Relaxed point defects in Ag2Al2Te3S (C2)

Each is one defect in a periodic cell, named by the atoms that it adds and removes. Nearby atoms may have rearranged, and its site needn't be the most stable one. Unless it was free, the lattice is the bulk crystal's, which may come from another functional.

One interstitial Al atom (Ag12Al13S6Te18, charge +3), loosely relaxed in r2SCAN+rVV10:
49
Lattice="-3.706 9.3784 -5.4691 3.706 9.3784 5.4691 5.5193 0 -10.9256" pbc="T T T"
Te 3.051 7.633 -12.418
Te 3.024 13.845 -12.278
Ag 0.98 9.275 -11.761
Te 5.45 4.284 -10.909
Te 5.493 10.646 -10.93
Al 3.348 2.771 -10.304
Ag 3.627 6.409 -10.053
Ag 3.66 12.523 -9.898
Te 1.556 10.775 -9.546
Te 1.582 4.605 -9.336
Al 5.836 8.97 -8.997
Al 5.953 15.346 -8.791
Al 6.14 2.859 -8.72
S 4.05 1.803 -8.301
S 4.085 7.921 -8.11
S 4.15 14.162 -8.06
Al 2.241 9.172 -7.609
Al 2.251 15.34 -7.557
Al 2.193 2.94 -7.342
Te 6.842 10.719 -7.08
Te 0.3 7.578 -6.922
Te 0.218 13.84 -6.863
Ag -1.802 9.287 -6.406
Ag 4.692 6.239 -6.327
Ag 4.804 12.48 -6.222
Te 2.797 10.666 -5.513
Te 2.688 16.902 -5.503
Te 2.78 4.443 -5.358
Ag 7.302 9.286 -4.738
Ag 0.873 12.45 -4.553
Ag 0.836 6.276 -4.524
Te -1.211 10.705 -4.084
Te 5.256 7.621 -3.997
Al 3.246 9.168 -3.41
Al 3.038 15.503 -3.369
Al 3.249 2.856 -3.34
S 1.435 1.617 -2.764
S 1.381 8.02 -2.798
S 1.336 14.176 -2.75
Al -0.331 2.89 -2.283
Al -0.456 9.166 -2.123
Al -0.499 15.341 -2.08
Te 3.937 10.735 -1.428
Ag 2.12 6.448 -1.035
Ag 1.904 12.514 -0.923
Te 0.024 16.821 0.008
Ag 4.468 9.331 0.9
Te 2.484 13.901 1.404
Te 2.42 7.556 1.457

One interstitial Al atom (Ag12Al13S6Te18, charge +2, atomic moments summing to 0.5 μB), relaxed in r2SCAN+rVV10:
49
Lattice="-3.706 9.3784 -5.4691 3.706 9.3784 5.4691 5.5193 0 -10.9256" pbc="T T T"
Te 3.074 7.597 -12.384
Te 3.022 13.901 -12.261
Ag 1.011 9.299 -11.795
Te 5.515 4.259 -10.905
Al 3.324 2.736 -10.266
Ag 3.569 6.195 -10.046
Ag 3.652 12.502 -9.934
Te 1.562 10.761 -9.524
Al 5.875 8.965 -9.025
Al 5.965 15.38 -8.806
Al 6.144 2.868 -8.668
S 4.153 1.765 -8.151
S 4.076 7.896 -8.204
S 4.151 14.192 -8.118
Al 2.273 9.158 -7.59
Al 2.276 15.368 -7.55
Al 2.218 2.932 -7.41
Te 6.802 10.652 -7.14
Te 0.266 13.831 -6.883
Te 0.254 7.695 -6.847
Ag -1.849 9.415 -6.376
Ag 4.663 6.298 -6.341
Ag 4.778 12.478 -6.328
Te 2.819 10.652 -5.497
Te 2.723 16.918 -5.486
Te 2.785 4.431 -5.396
Ag 7.311 9.359 -4.683
Ag 0.839 6.246 -4.551
Ag 0.907 12.478 -4.531
Te 5.273 7.639 -3.994
Te -1.184 10.738 -4.034
Te 5.117 13.957 -3.881
Al 3.259 2.865 -3.359
Al 3.247 9.162 -3.389
Al 3.066 15.572 -3.29
S 1.417 1.65 -2.796
S 1.397 7.98 -2.786
S 1.337 14.232 -2.73
Al -0.392 2.859 -2.265
Al -0.446 9.127 -2.127
Al -0.5 15.385 -2.077
Te 3.946 10.742 -1.424
Ag 2.012 6.298 -1.04
Ag 1.898 12.514 -0.939
Te -0.023 10.635 -0.04
Te 0.022 16.877 0.011
Ag 4.475 9.321 0.898
Te 2.438 7.52 1.401
Te 2.47 13.893 1.407

S in place of one Ag atom (Ag11Al12S7Te18, charge +1), relaxed in r2SCAN+rVV10:
48
Lattice="-3.706 9.3784 -5.4691 3.706 9.3784 5.4691 5.5193 0 -10.9256" pbc="T T T"
Te 2.912 7.662 -12.473
Te 3.061 13.889 -12.42
S 0.255 9.487 -11.188
Te 5.49 10.553 -10.953
Ag 3.607 6.279 -10.205
Ag 3.615 12.419 -10.137
Te 1.419 10.656 -9.396
Al 6.033 2.93 -8.898
Al 6.059 15.347 -8.864
Al 5.991 9.122 -8.817
S 4.168 7.86 -8.256
S 4.177 14.136 -8.285
S 4.236 1.755 -8.239
Al 2.426 15.422 -7.668
Al 2.379 2.86 -7.61
Al 2.367 8.947 -7.482
Te 6.757 10.735 -6.904
Te 0.41 13.926 -6.882
Te 0.255 7.61 -6.835
Ag 4.73 6.265 -6.35
Ag 4.715 12.519 -6.394
Ag -1.831 9.382 -6.336
Te 2.804 4.384 -5.495
Te 2.823 10.601 -5.527
Te 2.543 16.836 -5.273
Ag 0.914 12.441 -4.565
Ag 0.871 6.182 -4.495
Ag 7.416 9.432 -4.538
Te 5.32 7.681 -4.041
Te -1.173 10.761 -4.034
Te 5.302 13.874 -4.04
Al 3.239 9.123 -3.378
Al 3.156 3.008 -3.325
Al 3.318 15.29 -3.21
S 1.395 7.95 -2.756
S 1.394 14.193 -2.767
S 1.401 1.747 -2.671
Al -0.483 2.909 -2.112
Al -0.517 9.058 -2.149
Al -0.436 15.404 -2.12
Te 3.995 10.776 -1.506
Ag 1.962 6.244 -0.966
Ag 1.839 12.414 -0.974
Te 0.041 4.433 -0.06
Te 0.013 16.861 -0.017
Ag 4.299 9.604 0.972
Te 2.474 7.61 1.42
Te 2.502 13.797 1.362

S in place of one Al atom (Ag12Al11S7Te18, charge +1), relaxed in r2SCAN+rVV10:
48
Lattice="-3.706 9.3784 -5.4691 3.706 9.3784 5.4691 5.5193 0 -10.9256" pbc="T T T"
Te 3.097 13.94 -12.426
Te 3.019 7.647 -12.346
Ag 0.858 9.329 -11.774
Te 5.482 10.639 -10.899
Te 5.476 16.881 -10.891
Ag 3.576 12.535 -10.055
Ag 3.627 6.22 -10.021
Te 1.544 10.751 -9.487
S 6.224 2.967 -8.941
Al 5.964 9.146 -8.792
Al 5.985 15.389 -8.782
S 4.131 7.943 -8.189
S 4.127 14.198 -8.224
S 3.917 1.485 -8.123
Al 2.208 2.737 -7.559
Al 2.296 9.148 -7.576
Al 2.283 15.384 -7.592
Te 0.266 7.649 -6.913
Te 6.716 10.75 -6.863
Te 0.268 13.875 -6.939
Ag 4.598 6.152 -6.407
Ag 4.658 12.549 -6.367
Ag -1.806 9.354 -6.274
Te 2.727 4.293 -5.491
Te 2.807 10.609 -5.469
Te 2.697 16.835 -5.458
Ag 0.897 6.209 -4.629
Ag 1.106 12.66 -4.612
Ag 7.198 9.314 -4.52
Te 5.157 7.547 -4.06
Te -0.961 10.888 -4.112
Te 5.265 13.845 -3.985
Al 3.218 2.857 -3.368
Al 3.19 9.112 -3.356
Al 3.269 15.387 -3.364
S 1.303 7.963 -2.797
S 1.399 1.645 -2.701
S 1.441 14.218 -2.663
Al -0.453 2.793 -2.098
Al -0.489 9.167 -2.081
Al -0.369 15.47 -2.139
Te 3.823 10.727 -1.42
Ag 1.986 6.345 -0.984
Ag 1.843 12.544 -0.786
Te 0.088 4.446 -0.027
Ag 4.55 9.398 0.89
Te 2.47 7.649 1.436
Te 2.525 13.901 1.546

Te in place of one Ag atom (Ag11Al12S6Te19, charge +3), relaxed in r2SCAN+rVV10:
48
Lattice="-3.706 9.3784 -5.4691 3.706 9.3784 5.4691 5.5193 0 -10.9256" pbc="T T T"
Te 3.098 7.412 -12.354
Te 0.765 9.02 -12.265
Te 3.07 13.961 -12.32
Te 5.532 10.669 -10.863
Ag 3.508 12.418 -10.069
Ag 3.666 6.17 -9.83
Te 1.46 10.685 -9.5
Al 6.096 3.12 -8.874
Al 5.907 15.261 -8.944
Al 6.058 9.135 -8.785
S 4.158 2.049 -8.378
S 4.165 7.988 -8.201
S 4.095 14.115 -8.231
Al 2.224 15.263 -7.672
Al 2.268 3.036 -7.585
Al 2.307 9.116 -7.523
Te 0.299 13.723 -6.891
Te 0.295 7.628 -6.815
Te 6.795 10.648 -6.754
Ag 4.657 6.287 -6.406
Ag -1.735 9.431 -6.437
Ag 4.731 12.433 -6.444
Te 2.775 10.674 -5.473
Te 2.726 4.492 -5.445
Te 2.583 16.716 -5.423
Ag 0.759 6.223 -4.426
Ag 0.862 12.453 -4.417
Ag 7.391 9.323 -4.279
Te 5.208 13.89 -4.101
Te 5.22 7.621 -4.032
Te -1.285 10.77 -4.027
Al 3.143 2.887 -3.418
Al 3.209 9.2 -3.359
Al 3.294 15.342 -3.193
S 1.337 1.718 -2.736
S 1.34 8.03 -2.734
S 1.388 14.235 -2.7
Al -0.447 9.271 -2.076
Al -0.439 15.457 -2.079
Al -0.495 2.866 -2.038
Te 4.091 10.74 -1.427
Ag 2.047 6.255 -1.089
Ag 1.948 12.428 -0.985
Te 0.076 4.54 -0.094
Te 0.063 16.954 0.029
Ag 4.492 9.377 0.969
Te 2.494 7.571 1.387
Te 2.439 13.778 1.445

Te in place of one Ag atom (Ag11Al12S6Te19, charge +1), relaxed in r2SCAN+rVV10:
48
Lattice="-3.706 9.3784 -5.4691 3.706 9.3784 5.4691 5.5193 0 -10.9256" pbc="T T T"
Te 3.115 7.503 -12.291
Te 2.992 13.865 -12.345
Te 1.503 9.904 -12.115
Te 5.504 10.608 -10.906
Ag 3.691 12.54 -9.995
Ag 3.601 6.073 -9.856
Te 1.592 10.809 -9.323
Al 6.024 3.005 -8.907
Al 6.007 9.099 -8.828
Al 5.912 15.369 -8.844
S 4.005 1.962 -8.598
S 4.155 7.905 -8.203
S 4.103 14.218 -8.156
Al 2.171 2.911 -7.589
Al 2.297 8.985 -7.494
Al 2.277 15.416 -7.479
Te 0.235 7.547 -6.883
Te 6.717 10.743 -6.923
Te 0.296 13.817 -6.913
Ag -1.776 9.369 -6.444
Ag 4.643 12.462 -6.392
Ag 4.658 6.264 -6.333
Te 2.756 4.359 -5.49
Te 2.733 10.605 -5.482
Te 2.852 16.809 -5.36
Ag 7.271 9.284 -4.623
Ag 0.866 6.216 -4.525
Ag 0.823 12.465 -4.541
Te -1.277 10.73 -4.064
Te 5.213 7.602 -3.964
Te 5.125 13.845 -4.029
Al 3.129 2.903 -3.371
Al 3.215 9.152 -3.354
Al 3.092 15.3 -3.307
S 1.328 1.691 -2.757
S 1.362 7.977 -2.755
S 1.295 14.098 -2.648
Al -0.499 2.893 -2.106
Al -0.459 9.176 -2.118
Al -0.508 15.361 -2.085
Te 3.985 10.685 -1.386
Ag 2.006 6.292 -0.987
Ag 1.927 12.435 -0.833
Te 0.056 4.486 -0.095
Te 0.012 16.885 -0.002
Ag 4.655 9.258 0.934
Te 2.507 7.59 1.442
Te 2.456 13.904 1.466

Te in place of one Ag atom (Ag11Al12S6Te19, charge +2, atomic moments summing to 0.7 μB), loosely relaxed in r2SCAN+rVV10:
48
Lattice="-3.706 9.3784 -5.4691 3.706 9.3784 5.4691 5.5193 0 -10.9256" pbc="T T T"
Te 0.863 8.928 -12.413
Te 3.185 7.322 -12.344
Te 3.065 13.921 -12.316
Te 5.52 10.681 -10.886
Ag 3.497 12.419 -9.995
Ag 3.644 6.168 -9.714
Te 1.448 10.677 -9.491
Al 6.034 3.09 -8.863
Al 5.96 15.236 -8.94
Al 6.052 9.177 -8.796
S 4.083 2.029 -8.46
S 4.17 8.044 -8.169
S 4.11 14.151 -8.211
Al 2.231 15.302 -7.658
Al 2.256 3.013 -7.566
Al 2.297 9.182 -7.519
Te 0.281 13.81 -6.856
Te 0.319 7.632 -6.809
Te 6.804 10.691 -6.79
Ag 4.645 6.245 -6.458
Ag -1.734 9.405 -6.423
Ag 4.717 12.442 -6.431
Te 2.744 4.449 -5.433
Te 2.759 10.694 -5.438
Te 2.637 16.798 -5.445
Ag 0.79 6.207 -4.432
Ag 7.373 9.251 -4.375
Ag 0.811 12.45 -4.443
Te 5.182 7.588 -4.058
Te 5.186 13.894 -4.073
Te -1.322 10.75 -4.008
Al 3.21 2.901 -3.363
Al 3.215 9.179 -3.359
Al 3.286 15.387 -3.209
S 1.375 1.746 -2.691
S 1.336 8.029 -2.74
S 1.382 14.254 -2.739
Al -0.462 9.242 -2.069
Al -0.46 15.431 -2.088
Al -0.475 2.897 -2.049
Te 4.078 10.713 -1.421
Ag 1.95 12.422 -1.051
Ag 1.992 6.3 -1.038
Te 0.046 4.545 -0.07
Te 0.078 16.908 0.014
Ag 4.51 9.418 1.021
Te 2.503 7.606 1.411
Te 2.469 13.752 1.395

Te in place of one Al atom (Ag12Al11S6Te19, charge +1), loosely relaxed in r2SCAN+rVV10:
48
Lattice="-3.706 9.3784 -5.4691 3.706 9.3784 5.4691 5.5193 0 -10.9256" pbc="T T T"
Te 3.033 7.67 -12.377
Te 3.154 14.015 -12.252
Ag 0.91 9.308 -11.712
Te 5.446 10.616 -10.913
Ag 3.563 6.258 -10.022
Ag 3.609 12.531 -9.938
Te 1.56 10.761 -9.468
Te 5.956 2.746 -8.823
Al 5.972 9.142 -8.816
Al 6.004 15.423 -8.81
S 4.142 7.943 -8.201
S 4.165 14.249 -8.177
S 3.694 1.365 -8.062
Al 2.314 9.139 -7.57
Al 2.297 15.399 -7.574
Al 2.078 2.786 -7.51
Te 0.304 7.63 -6.915
Te 6.734 10.772 -6.915
Te 0.313 13.839 -6.93
Ag 4.613 6.204 -6.415
Ag -1.747 9.383 -6.365
Ag 4.678 12.537 -6.381
Te 2.76 4.314 -5.492
Te 2.849 10.593 -5.467
Te 2.694 16.864 -5.446
Ag 0.906 6.201 -4.615
Ag 7.207 9.302 -4.619
Ag 1.161 12.65 -4.593
Te -0.824 10.774 -4.141
Te 5.171 7.546 -4.04
Te 5.247 13.841 -3.995
Al 3.227 2.865 -3.371
Al 3.274 15.408 -3.366
Al 3.213 9.105 -3.344
S 1.366 7.906 -2.778
S 1.388 1.684 -2.724
S 1.434 14.257 -2.686
Al -0.472 2.857 -2.174
Al -0.422 9.122 -2.101
Al -0.364 15.506 -2.119
Te 3.746 10.728 -1.382
Ag 2.052 6.299 -0.975
Ag 1.744 12.544 -0.848
Te 0.023 4.522 -0.154
Te 0.022 16.947 0.023
Ag 4.534 9.396 0.915
Te 2.463 7.634 1.432
Te 2.492 13.909 1.443

Ag in place of one S atom (Ag13Al12S5Te18, charge +1), relaxed in r2SCAN+rVV10:
48
Lattice="-3.706 9.3784 -5.4691 3.706 9.3784 5.4691 5.5193 0 -10.9256" pbc="T T T"
Te 3.067 7.634 -12.454
Te 2.99 13.922 -12.389
Ag 1.044 9.041 -11.397
Te 5.506 4.392 -10.905
Te 5.497 10.653 -10.927
Ag 3.629 6.315 -10.057
Ag 3.629 12.573 -10.071
Te 1.56 10.841 -9.458
Al 5.934 2.889 -8.805
Al 5.977 9.169 -8.822
Al 5.988 15.357 -8.85
Ag 4.119 1.183 -8.231
S 4.142 7.983 -8.197
S 4.141 14.209 -8.195
Al 2.34 2.896 -7.578
Al 2.305 9.167 -7.572
Al 2.297 15.357 -7.534
Te 0.311 7.634 -6.904
Te 6.722 10.843 -6.935
Te 0.236 13.895 -6.912
Ag -1.698 9.432 -6.394
Ag 4.661 6.324 -6.331
Ag 4.653 12.575 -6.316
Te 2.782 4.398 -5.483
Te 2.786 10.652 -5.467
Te 2.629 16.831 -5.396
Ag 7.228 8.996 -5.042
Ag 0.88 12.494 -4.599
Ag 0.885 6.274 -4.543
Te -1.234 10.795 -4.038
Te 5.292 13.924 -3.998
Te 5.21 7.633 -3.928
Al 3.198 2.92 -3.365
Al 3.207 9.205 -3.333
Al 3.226 15.361 -3.304
S 1.382 1.71 -2.735
S 1.381 7.994 -2.733
S 1.383 14.151 -2.736
Al -0.461 15.356 -2.165
Al -0.432 2.92 -2.098
Al -0.448 9.2 -2.13
Te 3.992 10.798 -1.423
Ag 1.877 6.278 -0.92
Ag 1.881 12.5 -0.868
Te 0.151 16.82 -0.073
Ag 4.468 9.427 0.926
Te 2.455 7.637 1.44
Te 2.526 13.892 1.448

Ag in place of one S atom (Ag13Al12S5Te18, charge +3), loosely relaxed in r2SCAN+rVV10:
48
Lattice="-3.706 9.3784 -5.4691 3.706 9.3784 5.4691 5.5193 0 -10.9256" pbc="T T T"
Te 3.128 7.587 -12.477
Te 2.937 13.871 -12.332
Ag 1.102 8.818 -11.257
Te 5.525 10.636 -10.89
Ag 3.686 6.399 -10.046
Ag 3.657 12.531 -10.022
Ag 3.573 2.625 -9.719
Te 1.579 10.793 -9.513
Te 1.513 4.726 -9.446
Al 6.129 2.957 -8.872
Al 5.951 9.087 -8.819
Al 5.986 15.319 -8.844
S 4.124 7.967 -8.12
S 4.171 14.148 -8.136
Al 2.267 9.17 -7.576
Al 2.301 15.317 -7.567
Al 2.113 3.02 -7.529
Te 6.802 10.812 -6.968
Te 0.272 7.622 -6.884
Te 0.226 13.847 -6.937
Ag -1.817 9.326 -6.377
Ag 4.67 6.336 -6.255
Ag 4.762 12.532 -6.204
Te 2.812 4.381 -5.468
Te 2.775 10.68 -5.482
Te 2.544 16.815 -5.426
Ag 7.318 9.189 -4.857
Ag 0.94 6.27 -4.57
Ag 0.844 12.469 -4.623
Te -1.223 10.719 -4.052
Te 5.284 7.676 -3.925
Al 3.217 2.839 -3.38
Al 3.227 9.194 -3.377
Al 3.025 15.427 -3.274
S 1.397 8.011 -2.777
S 1.412 1.63 -2.739
S 1.306 14.08 -2.71
Al -0.361 2.905 -2.193
Al -0.419 9.182 -2.099
Al -0.523 15.304 -2.132
Te 3.957 10.764 -1.427
Ag 1.996 6.345 -0.997
Ag 1.877 12.472 -0.839
Te 0.043 16.781 -0.052
Te 0.038 4.421 -0.037
Ag 4.419 9.398 0.923
Te 2.43 7.572 1.449
Te 2.569 13.906 1.402

Ag in place of one S atom (Ag13Al12S5Te18, charge -1), relaxed in r2SCAN+rVV10:
48
Lattice="-3.706 9.3784 -5.4691 3.706 9.3784 5.4691 5.5193 0 -10.9256" pbc="T T T"
Te 2.761 7.888 -12.477
Ag -0.213 9.956 -11.159
Te 5.293 10.513 -10.946
Ag 3.449 6.297 -10.246
Ag 3.579 12.695 -10.219
Al 5.962 2.527 -9.267
Te 1.613 10.86 -9.308
Te 1.693 4.344 -9.191
Al 5.92 9.068 -8.86
Al 5.94 15.419 -8.778
Ag 4.158 1.152 -8.17
S 4.141 7.812 -8.193
S 4.145 14.135 -8.194
Al 2.351 15.424 -7.617
Al 2.357 9.069 -7.535
Te 6.588 4.333 -7.21
Al 2.32 2.547 -7.139
Te 6.682 10.856 -7.091
Te 0.259 7.637 -6.919
Te 0.317 13.986 -6.862
Ag -1.87 9.305 -6.345
Ag 4.716 12.677 -6.175
Ag 4.847 6.287 -6.139
Te 2.989 10.512 -5.451
Te 2.84 16.669 -5.353
Te 2.803 4.453 -5.331
Ag 8.433 9.922 -5.194
Ag 1.237 12.508 -4.724
Ag 0.88 6.288 -4.578
Te -0.883 10.803 -4.19
Te 5.521 7.887 -3.915
Al 3.236 2.956 -3.246
Al 3.282 9.113 -3.244
Al 3.305 15.211 -3.236
S 1.387 1.71 -2.74
S 1.386 7.936 -2.73
S 1.381 14.096 -2.737
Al -0.462 2.952 -2.235
Al -0.514 9.11 -2.227
Al -0.546 15.201 -2.231
Te 3.65 10.807 -1.285
Ag 1.88 6.266 -0.893
Ag 1.531 12.505 -0.751
Te -0.05 4.438 -0.139
Te -0.073 16.665 -0.117
Ag 4.603 9.294 0.877
Te 2.457 13.983 1.387
Te 2.491 7.622 1.452

Ag in place of one S atom (Ag13Al12S5Te18, charge -3), loosely relaxed in r2SCAN+rVV10:
48
Lattice="-3.706 9.3784 -5.4691 3.706 9.3784 5.4691 5.5193 0 -10.9256" pbc="T T T"
Al 2.672 11.558 -13.175
Ag 0.95 9.773 -13.002
Te 2.835 7.778 -12.496
Te 5.133 10.565 -11.001
Te 5.508 4.371 -10.877
Ag 3.47 6.245 -10.228
Ag 3.26 12.722 -10.119
Te 1.475 10.702 -9.456
Te 1.646 4.399 -9.26
Ag 4.168 2.462 -9.23
Al 5.936 9.203 -8.871
Al 5.914 15.452 -8.889
S 4.138 7.921 -8.256
S 4.084 14.248 -8.231
Al 2.347 9.161 -7.55
Al 2.284 15.441 -7.481
Te 6.791 4.754 -7.043
Te 0.302 7.633 -6.934
Te 6.686 10.809 -6.934
Te 0.27 13.911 -6.819
Al 2.656 1.594 -6.696
Ag 4.475 6.17 -6.371
Ag -1.723 9.464 -6.376
Ag 4.796 12.796 -6.266
Te 2.697 4.161 -5.54
Te 3.015 10.538 -5.444
Te 2.912 16.922 -5.425
Ag 0.868 6.104 -4.684
Ag 1.229 12.51 -4.604
Ag 7.13 9.377 -4.541
Te -0.966 10.883 -4.105
Te 5.12 7.542 -3.992
Al 3.345 15.32 -3.404
Al 3.234 2.939 -3.306
Al 3.121 9.063 -3.276
S 1.299 7.789 -2.765
S 1.339 1.762 -2.75
S 1.43 14.268 -2.733
Al -0.497 9.103 -2.29
Al -0.352 15.547 -2.152
Al -0.484 2.995 -2.076
Te 3.628 10.896 -1.543
Ag 1.438 12.496 -0.853
Ag 1.856 6.265 -0.764
Te 0.001 17.028 -0.032
Ag 4.684 9.539 0.671
Te 2.575 7.814 1.41
Te 2.381 13.877 1.385

Ag in place of one S atom (Ag13Al12S5Te18, charge +2, atomic moments summing to 0.6 μB), loosely relaxed in r2SCAN+rVV10:
48
Lattice="-3.706 9.3784 -5.4691 3.706 9.3784 5.4691 5.5193 0 -10.9256" pbc="T T T"
Te 3.126 7.582 -12.473
Te 2.94 13.866 -12.354
Ag 1.107 8.827 -11.253
Te 5.505 10.634 -10.904
Ag 3.672 6.36 -10.048
Ag 3.655 12.554 -10.024
Ag 3.583 2.559 -9.717
Te 1.581 10.8 -9.498
Te 1.51 4.709 -9.406
Al 5.982 2.889 -8.827
Al 5.941 9.094 -8.834
Al 5.983 15.323 -8.847
S 4.121 7.963 -8.135
S 4.173 14.152 -8.123
Al 2.251 2.944 -7.56
Al 2.276 9.175 -7.566
Al 2.305 15.329 -7.563
Te 6.805 10.807 -6.981
Te 0.274 7.635 -6.89
Te 0.238 13.852 -6.929
Ag -1.793 9.357 -6.363
Ag 4.654 6.304 -6.283
Ag 4.796 12.54 -6.176
Te 2.79 4.37 -5.467
Te 2.799 10.679 -5.476
Te 2.542 16.835 -5.425
Ag 7.316 9.17 -4.848
Ag 0.92 6.271 -4.56
Ag 0.845 12.46 -4.607
Te -1.255 10.75 -4.036
Te 5.271 7.649 -3.948
Al 3.219 2.855 -3.375
Al 3.243 9.193 -3.369
Al 3.047 15.432 -3.289
S 1.396 8.021 -2.778
S 1.407 1.657 -2.732
S 1.309 14.106 -2.718
Al -0.37 2.931 -2.173
Al -0.435 9.189 -2.118
Al -0.528 15.313 -2.136
Te 3.981 10.785 -1.444
Ag 1.987 6.345 -1.002
Ag 1.875 12.468 -0.864
Te 0.058 16.788 -0.055
Te 0.064 4.426 -0.034
Ag 4.411 9.434 0.918
Te 2.43 7.592 1.445
Te 2.549 13.897 1.398

Ag in place of one S atom (Ag13Al12S5Te18, charge -2, atomic moments summing to 0.4 μB), relaxed in r2SCAN+rVV10:
48
Lattice="-3.706 9.3784 -5.4691 3.706 9.3784 5.4691 5.5193 0 -10.9256" pbc="T T T"
Te 2.763 7.898 -12.487
Ag -0.243 10.014 -11.099
Te 5.465 4.471 -11.003
Te 5.335 10.493 -10.955
Ag 3.402 6.298 -10.247
Ag 3.65 12.702 -10.236
Al 5.932 2.49 -9.258
Te 1.718 10.841 -9.32
Te 1.657 4.351 -9.195
Al 5.906 9.057 -8.856
Al 5.947 15.418 -8.777
Ag 4.153 1.068 -8.177
S 4.144 7.778 -8.196
S 4.143 14.148 -8.196
Al 2.332 15.412 -7.615
Al 2.381 9.056 -7.535
Te 6.623 4.347 -7.2
Al 2.354 2.492 -7.131
Te 6.586 10.84 -7.069
Te 0.3 13.918 -6.964
Te 0.252 7.647 -6.945
Ag -1.817 9.368 -6.301
Ag 4.643 12.695 -6.16
Ag 4.874 6.292 -6.147
Te 2.81 4.477 -5.391
Te 2.951 10.494 -5.438
Te 2.803 16.694 -5.377
Ag 8.507 10.001 -5.26
Ag 1.236 12.566 -4.754
Ag 0.833 6.256 -4.612
Te -0.845 10.842 -4.129
Te 5.516 7.888 -3.908
Al 3.235 2.864 -3.397
Al 3.295 15.233 -3.278
Al 3.256 9.091 -3.242
S 1.377 1.701 -2.727
S 1.382 7.877 -2.733
S 1.38 14.123 -2.737
Al -0.491 9.093 -2.226
Al -0.534 15.232 -2.198
Al -0.475 2.885 -2.092
Te 3.611 10.842 -1.341
Ag 1.93 6.241 -0.863
Ag 1.527 12.564 -0.721
Te -0.047 16.691 -0.094
Ag 4.567 9.373 0.842
Te 2.507 7.642 1.467
Te 2.46 13.933 1.479

Ag in place of one S atom (Ag13Al12S5Te18, charge -4, atomic moments summing to 0.4 μB), loosely relaxed in r2SCAN+rVV10:
48
Lattice="-3.706 9.3784 -5.4691 3.706 9.3784 5.4691 5.5193 0 -10.9256" pbc="T T T"
Al 2.616 11.547 -13.252
Ag 0.886 9.759 -12.982
Te 2.823 7.798 -12.522
Te 5.106 10.558 -11.018
Te 5.499 4.456 -10.798
Ag 3.453 6.323 -10.216
Ag 3.308 12.731 -10.12
Te 1.52 10.714 -9.478
Te 1.671 4.407 -9.288
Ag 4.105 2.464 -9.183
Al 5.972 9.236 -8.888
Al 5.926 15.466 -8.912
S 4.18 7.941 -8.25
S 4.112 14.249 -8.252
Al 2.368 9.163 -7.58
Al 2.288 15.411 -7.499
Te 6.826 4.737 -7.054
Te 0.316 7.622 -6.977
Te 6.697 10.826 -6.922
Te 0.254 13.892 -6.884
Al 2.627 1.452 -6.46
Ag 4.5 6.143 -6.393
Ag -1.685 9.46 -6.386
Ag 4.756 12.771 -6.274
Te 2.701 4.143 -5.588
Te 2.981 10.542 -5.467
Te 2.868 16.865 -5.431
Ag 0.891 6.088 -4.723
Ag 1.207 12.558 -4.635
Ag 7.116 9.377 -4.541
Te -0.953 10.885 -4.11
Te 5.107 7.528 -4.004
Al 3.2 2.892 -3.367
Al 3.338 15.278 -3.425
Al 3.103 9.064 -3.293
S 1.288 7.772 -2.796
S 1.441 14.236 -2.7
S 1.303 1.828 -2.646
Al -0.488 9.108 -2.301
Al -0.335 15.552 -2.159
Al -0.493 3.079 -1.984
Te 3.611 10.864 -1.555
Ag 1.864 6.271 -0.781
Ag 1.454 12.458 -0.804
Te 0.01 17.047 -0.047
Ag 4.735 9.596 0.764
Te 2.613 7.83 1.402
Te 2.397 13.884 1.405

Ag in place of one Te atom (Ag13Al12S6Te17, charge +1), relaxed in r2SCAN+rVV10:
48
Lattice="-3.706 9.3784 -5.4691 3.706 9.3784 5.4691 5.5193 0 -10.9256" pbc="T T T"
Te 3.017 13.808 -12.484
Te 3.172 7.512 -12.349
Ag 1.069 9.263 -11.87
Ag 5.515 4.57 -10.928
Ag 3.553 12.508 -10.021
Ag 3.528 6.414 -9.85
Te 1.505 10.726 -9.508
Al 5.898 2.891 -8.984
Al 6.009 9.221 -8.808
Al 5.973 15.332 -8.815
S 4.162 1.653 -8.196
S 4.08 14.203 -8.204
S 4.186 8.054 -8.092
Al 2.328 2.847 -7.559
Al 2.284 9.193 -7.54
Al 2.216 15.378 -7.547
Te 0.33 7.587 -6.913
Te 0.164 13.839 -6.876
Te 6.804 10.743 -6.826
Ag 4.703 6.193 -6.387
Ag -1.783 9.282 -6.431
Ag 4.7 12.495 -6.436
Te 2.759 4.364 -5.466
Te 2.757 10.715 -5.465
Te 2.759 16.882 -5.465
Ag 0.812 6.191 -4.547
Ag 7.299 9.281 -4.498
Ag 0.816 12.495 -4.495
Te -1.288 10.743 -4.103
Te 5.354 13.84 -4.057
Te 5.186 7.586 -4.02
Al 3.188 2.846 -3.374
Al 3.23 9.191 -3.391
Al 3.3 15.377 -3.385
S 1.329 8.051 -2.839
S 1.354 1.652 -2.736
S 1.436 14.203 -2.728
Al -0.493 9.221 -2.123
Al -0.457 15.332 -2.116
Al -0.382 2.891 -1.946
Te 4.01 10.727 -1.425
Ag 1.987 6.41 -1.08
Ag 1.963 12.508 -0.912
Te -0.001 10.689 -0.002
Te -0.002 16.826 -0.003
Ag 4.446 9.263 0.936
Te 2.343 7.511 1.419
Te 2.497 13.806 1.552
